Relaxed structures from a DFT study of a 5-layer stack of WSe2 in AbA CaC AbA BaB AbA stacking; sites lettered from the bottom, anions in capitals

They can include metastable forms, forms that only their symmetry keeps from distorting, and reference structures, such as a clean host or a free molecule. Many lattices were held, and may come from another functional.

A free-standing sheet (10 Se and 5 W atoms), relaxed in r2SCAN+rVV10:
15
Lattice="2.8606 -1.6516 0 2.8606 1.6516 0 0 0 44" pbc="T T F"
Se 0 0 7.118
W 1.907 0 8.785
Se 0 0 10.452
Se 3.814 0 13.732
W 0 0 15.4
Se 3.814 0 17.068
Se 0 0 20.34
W 1.907 0 22.007
Se 0 0 23.676
Se 1.907 0 26.935
W 0 0 28.603
Se 1.907 0 30.271
Se 0 0 33.537
W 1.907 0 35.205
Se 0 0 36.872

A free-standing sheet (10 Se and 5 W atoms), relaxed in rev-vdW-DF2:
15
Lattice="2.857 -1.6495 0 2.857 1.6495 0 0 0 44" pbc="T T F"
Se 0 0 7.193
W 1.905 0 8.88
Se 0 0 10.567
Se 3.809 0 13.754
W 0 0 15.442
Se 3.809 0 17.13
Se 0 0 20.317
W 1.905 0 22.004
Se 0 0 23.693
Se 1.905 0 26.871
W 0 0 28.56
Se 1.905 0 30.248
Se 0 0 33.426
W 1.905 0 35.115
Se 0 0 36.801

A free-standing sheet (10 Se and 5 W atoms), relaxed in optB86b-vdW:
15
Lattice="2.855 -1.6483 0 2.855 1.6483 0 0 0 44" pbc="T T F"
Se 0 0 7.166
W 1.903 0 8.853
Se 0 0 10.541
Se 3.807 0 13.741
W 0 0 15.43
Se 3.807 0 17.118
Se 0 0 20.317
W 1.903 0 22.005
Se 0 0 23.695
Se 1.903 0 26.883
W 0 0 28.573
Se 1.903 0 30.262
Se 0 0 33.45
W 1.903 0 35.139
Se 0 0 36.826

A free-standing sheet (10 Se and 5 W atoms), relaxed in LDA:
15
Lattice="2.8167 -1.6262 0 2.8167 1.6262 0 0 0 44" pbc="T T F"
Se 0 0 7.474
W 1.878 0 9.145
Se 0 0 10.817
Se 3.756 0 13.901
W 0 0 15.574
Se 3.756 0 17.247
Se 0 0 20.338
W 1.878 0 22.009
Se 0 0 23.683
Se 1.878 0 26.756
W 0 0 28.429
Se 1.878 0 30.103
Se 0 0 33.169
W 1.878 0 34.843
Se 0 0 36.513
